Relaxed structures: C2/m As2Te3(100) on Imma MgB7(001)

3 cells of As2Te3(100) on 2 of MgB7(001), with [001] along [010]; the film is strained by +3.9% and −1.3% in the plane and −0.3% along its normal. The learned potential PET-MAD placed the film on the substrate, for up to three pairs of terminations. DFT then relaxed up to 6 Å on each side of the interface, with the rest of the substrate held and the rest of the film rigid, and the same atoms of each slab alone.

The interface (48 As, 224 B, 32 Mg and 72 Te atoms), relaxed in r2SCAN+rVV10:
376
Lattice="0 10.416 0 -11.909 0 0 0 0 60.48" pbc="T T F"
Mg -7.685 2.604 7.332
Mg -1.731 2.604 7.332
B -8.933 0.795 7.936
B -2.979 0.795 7.936
B -8.936 4.412 7.933
B -2.982 4.412 7.933
B -9.781 5.84 8.102
B -3.826 5.84 8.102
B -8.098 5.856 8.101
B -2.143 5.856 8.101
B -9.777 9.782 8.1
B -8.096 9.765 8.101
B -3.823 9.782 8.1
B -2.141 9.765 8.101
Mg -11.844 7.788 8.193
Mg -5.889 7.788 8.193
B -11.89 1.772 8.564
B -5.936 1.772 8.564
B -11.891 3.437 8.564
B -5.936 3.437 8.564
B -10.451 0.854 8.847
B -4.496 0.854 8.847
B -10.453 4.353 8.85
B -4.499 4.353 8.85
B -7.403 0.82 8.867
B -1.449 0.82 8.867
B -7.406 4.387 8.869
B -1.451 4.387 8.869
B -8.942 6.96 9.174
B -2.988 6.96 9.174
B -8.939 8.664 9.174
B -2.985 8.664 9.174
B -8.937 1.749 9.46
B -2.983 1.749 9.46
B -8.937 3.457 9.46
B -2.983 3.457 9.46
B -10.446 6.008 9.686
B -7.423 6.025 9.686
B -4.492 6.008 9.686
B -1.469 6.025 9.686
B -10.446 9.613 9.682
B -7.423 9.598 9.686
B -4.492 9.613 9.682
B -1.469 9.598 9.686
B -5.957 6.729 10.258
B -0.002 6.729 10.258
B -5.957 8.891 10.252
B -0.002 8.891 10.252
B -9.862 0.68 10.589
B -8.004 0.677 10.594
B -3.908 0.68 10.589
B -2.05 0.677 10.594
B -9.86 4.525 10.591
B -8.005 4.53 10.596
B -3.905 4.525 10.591
B -2.051 4.53 10.596
Mg -11.856 2.602 10.71
Mg -5.902 2.602 10.71
B -8.933 6.04 10.735
B -2.979 6.04 10.735
B -8.932 9.583 10.736
B -2.978 9.583 10.736
Mg -10.41 7.813 11.338
Mg -7.452 7.813 11.345
Mg -4.455 7.813 11.338
Mg -1.498 7.813 11.345
B -5.954 6.072 11.927
B 0.001 6.072 11.927
B -5.955 9.551 11.924
B 0 9.551 11.924
B -10.97 0.661 12.026
B -6.895 0.662 12.024
B -5.015 0.661 12.026
B -0.941 0.662 12.024
B -10.969 4.546 12.026
B -6.895 4.545 12.023
B -5.015 4.546 12.026
B -0.94 4.545 12.023
Mg -8.932 2.604 12.251
Mg -2.977 2.604 12.251
B -8.932 6.684 12.414
B -2.977 6.684 12.414
B -8.932 8.94 12.414
B -2.977 8.94 12.414
B -10.438 6.022 12.986
B -7.426 6.022 12.986
B -4.483 6.022 12.986
B -1.471 6.022 12.986
B -10.438 9.601 12.986
B -7.426 9.601 12.986
B -4.483 9.601 12.986
B -1.471 9.601 12.986
B -5.955 1.733 13.149
B 0 1.733 13.149
B -5.955 3.475 13.149
B 0 3.475 13.149
B -5.955 6.941 13.545
B 0 6.941 13.545
B -5.955 8.683 13.545
B 0 8.683 13.545
B -10.438 0.815 13.709
B -7.426 0.815 13.709
B -4.484 0.815 13.709
B -1.471 0.815 13.709
B -10.438 4.394 13.709
B -7.426 4.394 13.709
B -4.483 4.394 13.709
B -1.471 4.394 13.709
B -8.932 1.476 14.281
B -2.977 1.476 14.281
B -8.932 3.732 14.281
B -2.977 3.732 14.281
Mg -8.932 7.812 14.444
Mg -2.977 7.812 14.444
B -10.982 5.874 14.669
B -6.881 5.874 14.669
B -5.027 5.874 14.669
B -0.927 5.874 14.669
B -10.982 9.75 14.669
B -6.881 9.75 14.669
B -5.027 9.75 14.669
B -0.927 9.75 14.669
B -5.955 0.861 14.774
B 0 0.861 14.774
B -5.955 4.347 14.774
B 0 4.347 14.774
Mg -10.42 2.604 15.37
Mg -7.443 2.604 15.37
Mg -4.466 2.604 15.37
Mg -1.489 2.604 15.37
B -8.932 0.861 15.967
B -2.977 0.861 15.967
B -8.932 4.347 15.967
B -2.977 4.347 15.967
B -9.859 5.874 16.072
B -8.005 5.874 16.072
B -3.904 5.874 16.072
B -2.05 5.874 16.072
B -9.859 9.75 16.072
B -8.005 9.75 16.072
B -3.904 9.75 16.072
B -2.05 9.75 16.072
Mg -5.955 7.812 16.297
Mg 0 7.812 16.297
B -5.955 1.476 16.46
B 0 1.476 16.46
B -5.955 3.732 16.46
B 0 3.732 16.46
B -10.403 0.815 17.032
B -7.461 0.815 17.032
B -4.448 0.815 17.032
B -1.506 0.815 17.032
B -10.403 4.394 17.032
B -7.461 4.394 17.032
B -4.448 4.394 17.032
B -1.506 4.394 17.032
B -8.932 6.941 17.195
B -2.977 6.941 17.195
B -8.932 8.683 17.195
B -2.977 8.683 17.195
B -8.932 1.733 17.591
B -2.977 1.733 17.591
B -8.932 3.475 17.591
B -2.977 3.475 17.591
B -10.403 6.022 17.755
B -7.461 6.022 17.755
B -4.448 6.022 17.755
B -1.506 6.022 17.755
B -10.403 9.601 17.755
B -7.461 9.601 17.755
B -4.448 9.601 17.755
B -1.506 9.601 17.755
B -5.955 6.684 18.327
B 0 6.684 18.327
B -5.955 8.94 18.327
B 0 8.94 18.327
Mg -11.774 2.609 18.53
Mg -5.811 2.603 18.513
B -9.86 0.658 18.724
B -7.996 0.65 18.704
B -3.907 0.656 18.713
B -2.039 0.66 18.707
B -3.915 4.543 18.69
B -2.039 4.548 18.706
B -9.867 4.554 18.724
B -8.008 4.559 18.706
B -8.938 6.073 18.827
B -2.975 6.068 18.803
B -8.936 9.548 18.82
B -2.977 9.553 18.818
Mg -7.457 7.805 19.415
Mg -4.455 7.81 19.416
Mg -10.462 7.809 19.498
Mg -1.456 7.815 19.496
Mg -8.831 2.624 20.043
B -5.955 6.05 20.019
B -0.012 6.034 20.023
B -5.952 9.561 20.027
B -0.006 9.603 20.016
B -6.897 0.66 20.127
B -5.004 0.665 20.134
Mg -2.726 2.608 20.059
B -6.911 4.537 20.112
B -5.035 4.508 20.067
B -10.957 0.683 20.175
B -0.918 0.699 20.151
B -10.967 4.541 20.186
B -0.927 4.521 20.16
B -2.976 6.633 20.474
B -8.941 6.668 20.529
B -8.948 8.948 20.514
B -2.974 8.969 20.513
B -4.456 5.935 21.019
B -5.972 3.433 21.134
B -10.455 6.014 21.119
B -7.431 5.968 21.109
B -1.504 5.969 21.081
B -10.444 9.622 21.108
B -7.472 9.644 21.08
B -4.446 9.638 21.098
B -1.489 9.665 21.074
B -5.962 1.755 21.164
B -11.886 1.757 21.29
B -11.893 3.471 21.299
B -5.914 6.889 21.622
B -0.071 6.937 21.596
B -5.942 8.709 21.592
B -0.056 8.705 21.592
B -4.456 4.252 21.732
B -7.476 0.928 21.842
B -10.394 0.836 21.923
B -4.443 0.899 21.883
B -1.504 0.878 21.861
B -7.449 4.299 21.864
B -1.522 4.341 21.871
B -10.406 4.395 21.94
B -8.945 1.789 22.143
B -2.971 3.427 22.141
B -2.962 1.779 22.173
B -8.943 3.456 22.163
Mg -3.401 7.673 22.452
Mg -8.343 7.782 22.452
B -5.004 5.678 22.641
B -5.967 0.998 22.731
B -5.923 4.199 22.705
B -11.064 9.701 22.748
B -0.905 9.827 22.726
B -6.82 9.892 22.674
B -5.159 9.88 22.683
B -6.743 5.758 22.752
B -0.968 5.833 22.754
B -11.102 5.942 22.761
B -0.002 0.945 22.887
B -0.029 4.294 22.896
Mg -4.375 2.694 23.941
Mg -9.322 2.575 24.311
Te -10.338 7.795 24.26
Te -0.165 2.631 24.514
Te -2.152 9.149 24.454
As -4.262 5.615 24.557
As -1.833 6.501 24.609
Te -6.368 9.051 24.733
As -6.825 6.412 24.785
Te -7.811 1.534 26.386
Te -3.687 1.488 26.466
As -9.767 9.824 27.71
Te -1.823 4.542 27.812
Te -9.917 4.554 27.786
Te -5.847 4.664 27.849
As -5.681 10.087 27.773
As -1.726 9.813 27.867
Te -7.81 8.183 28.247
Te -3.77 8.158 28.16
As -11.875 2.298 28.349
Te -11.768 7.944 28.367
As -7.908 2.832 28.729
As -3.868 2.845 28.772
Te -9.915 1.043 29.835
Te -5.84 1.047 29.996
Te -1.79 1.084 29.98
As -9.877 5.857 30.1
As -1.813 5.855 30.106
As -5.855 5.879 30.204
Te -11.809 4.501 31.349
Te -7.839 4.501 31.349
Te -3.87 4.501 31.349
Te -11.809 9.069 32.331
Te -7.84 9.069 32.331
Te -3.87 9.069 32.331
As -9.824 7.655 33.538
As -5.854 7.655 33.538
As -1.884 7.655 33.538
Te -9.823 2.059 33.725
Te -5.854 2.059 33.725
Te -1.884 2.059 33.725
As -11.807 0.366 34.837
As -7.838 0.366 34.837
As -3.868 0.366 34.837
Te -11.81 5.31 35.083
Te -7.841 5.31 35.083
Te -3.871 5.31 35.083
Te -9.824 8.871 35.877
Te -5.854 8.871 35.877
Te -1.884 8.871 35.877
As -9.824 3.404 36.127
As -5.854 3.404 36.127
As -1.885 3.404 36.127
Te -11.81 1.708 37.239
Te -7.84 1.708 37.239
Te -3.871 1.708 37.239
As -11.808 6.532 37.42
As -7.839 6.532 37.42
As -3.869 6.532 37.42
Te -9.824 5.116 38.627
Te -5.854 5.116 38.627
Te -1.885 5.116 38.627
Te -9.825 9.685 39.608
Te -5.855 9.685 39.608
Te -1.885 9.685 39.608
As -11.808 8.27 40.816
As -7.839 8.27 40.816
As -3.869 8.27 40.816
Te -11.808 2.674 41.003
Te -7.838 2.674 41.003
Te -3.869 2.674 41.003
As -9.823 0.981 42.115
As -5.853 0.981 42.115
As -1.883 0.981 42.115
Te -9.826 5.925 42.361
Te -5.856 5.925 42.361
Te -1.886 5.925 42.361
Te -11.808 9.487 43.155
Te -7.839 9.487 43.155
Te -3.869 9.487 43.155
As -11.809 4.019 43.405
As -7.839 4.019 43.405
As -3.87 4.019 43.405
Te -9.825 2.323 44.517
Te -5.856 2.323 44.517
Te -1.886 2.323 44.517
As -9.823 7.147 44.698
As -5.854 7.147 44.698
As -1.884 7.147 44.698
Te -11.809 5.731 45.905
Te -7.839 5.731 45.905
Te -3.87 5.731 45.905
Te -11.809 10.3 46.887
Te -7.84 10.3 46.887
Te -3.87 10.3 46.887
As -9.824 8.885 48.093
As -5.854 8.885 48.093
As -1.884 8.885 48.093
Te -9.823 3.251 48.267
Te -5.853 3.251 48.267
Te -1.883 3.251 48.267
As -11.809 1.564 49.412
As -7.839 1.564 49.412
As -3.87 1.564 49.412
Te -11.811 6.464 49.666
Te -7.842 6.464 49.666
Te -3.872 6.464 49.666
Te -9.822 10.087 50.429
Te -5.853 10.087 50.429
Te -1.883 10.087 50.429
As -9.832 4.536 50.67
As -5.863 4.536 50.67
As -1.893 4.536 50.67
Te -11.819 2.862 51.827
Te -7.849 2.862 51.827
Te -3.879 2.862 51.827
As -11.819 7.568 52.035
As -7.849 7.568 52.035
As -3.879 7.568 52.035
Te -9.837 6.188 53.238
Te -5.867 6.188 53.238
Te -1.898 6.188 53.238

The strained slab of C2/m As2Te3(100) alone (48 As and 72 Te atoms), relaxed in r2SCAN+rVV10:
120
Lattice="0 10.416 0 -11.909 0 0 0 0 43.2" pbc="T T F"
Te -9.868 8.652 7.551
Te -5.898 8.652 7.551
Te -1.928 8.652 7.551
As -11.853 7.253 8.737
As -7.883 7.254 8.738
As -3.914 7.253 8.737
Te -11.851 1.514 8.93
Te -7.882 1.514 8.93
Te -3.913 1.514 8.93
As -9.868 10.293 10.077
As -5.899 10.293 10.077
As -1.928 10.294 10.077
Te -9.867 4.723 10.267
Te -5.898 4.724 10.267
Te -1.928 4.723 10.267
Te -11.852 8.369 11.099
Te -7.882 8.369 11.101
Te -3.913 8.369 11.099
As -11.852 2.862 11.324
As -7.883 2.862 11.324
As -3.913 2.862 11.325
Te -9.867 1.205 12.465
Te -5.898 1.205 12.465
Te -1.928 1.205 12.465
As -9.869 5.944 12.591
As -5.899 5.944 12.591
As -1.93 5.944 12.591
Te -11.853 4.556 13.831
Te -7.883 4.556 13.831
Te -3.914 4.556 13.831
Te -11.854 9.125 14.812
Te -7.884 9.125 14.812
Te -3.915 9.125 14.812
As -9.868 7.71 16.019
As -5.898 7.71 16.019
As -1.929 7.71 16.019
Te -9.868 2.114 16.206
Te -5.898 2.114 16.206
Te -1.928 2.114 16.206
As -11.852 0.421 17.319
As -7.882 0.421 17.319
As -3.913 0.421 17.319
Te -11.855 5.366 17.565
Te -7.885 5.366 17.565
Te -3.916 5.366 17.565
Te -9.868 8.927 18.358
Te -5.898 8.927 18.358
Te -1.929 8.927 18.358
As -9.868 3.46 18.609
As -5.899 3.46 18.609
As -1.929 3.46 18.609
Te -11.854 1.763 19.721
Te -7.885 1.763 19.721
Te -3.915 1.763 19.721
As -11.853 6.587 19.901
As -7.883 6.587 19.901
As -3.913 6.587 19.901
Te -9.868 5.172 21.109
Te -5.899 5.172 21.109
Te -1.929 5.172 21.109
Te -9.869 9.74 22.09
Te -5.899 9.74 22.09
Te -1.93 9.74 22.09
As -11.853 8.325 23.297
As -7.883 8.325 23.297
As -3.913 8.325 23.297
Te -11.852 2.729 23.484
Te -7.883 2.729 23.484
Te -3.913 2.729 23.484
As -9.867 1.036 24.597
As -5.897 1.036 24.597
As -1.928 1.036 24.597
Te -9.87 5.981 24.843
Te -5.9 5.981 24.843
Te -1.931 5.981 24.843
Te -11.853 9.542 25.636
Te -7.883 9.542 25.636
Te -3.913 9.542 25.636
As -11.853 4.075 25.887
As -7.884 4.075 25.887
As -3.914 4.075 25.887
Te -9.87 2.378 26.999
Te -5.9 2.378 26.999
Te -1.93 2.378 26.999
As -9.868 7.202 27.179
As -5.898 7.202 27.179
As -1.929 7.202 27.179
Te -11.853 5.787 28.387
Te -7.883 5.787 28.387
Te -3.914 5.787 28.387
Te -11.854 10.355 29.368
Te -7.884 10.355 29.368
Te -3.915 10.355 29.368
As -9.868 8.94 30.575
As -5.898 8.94 30.575
As -1.929 8.94 30.575
Te -9.867 3.306 30.748
Te -5.897 3.306 30.748
Te -1.928 3.306 30.748
As -11.853 1.62 31.893
As -7.884 1.62 31.893
As -3.914 1.62 31.893
Te -11.856 6.519 32.147
Te -7.886 6.519 32.147
Te -3.917 6.519 32.147
Te -9.867 10.142 32.91
Te -5.897 10.142 32.91
Te -1.928 10.142 32.91
As -9.877 4.591 33.152
As -5.907 4.591 33.152
As -1.937 4.591 33.152
Te -11.863 2.917 34.309
Te -7.893 2.917 34.309
Te -3.924 2.917 34.309
As -11.863 7.624 34.516
As -7.893 7.624 34.516
As -3.924 7.624 34.516
Te -9.881 6.243 35.719
Te -5.912 6.243 35.719
Te -1.942 6.243 35.719
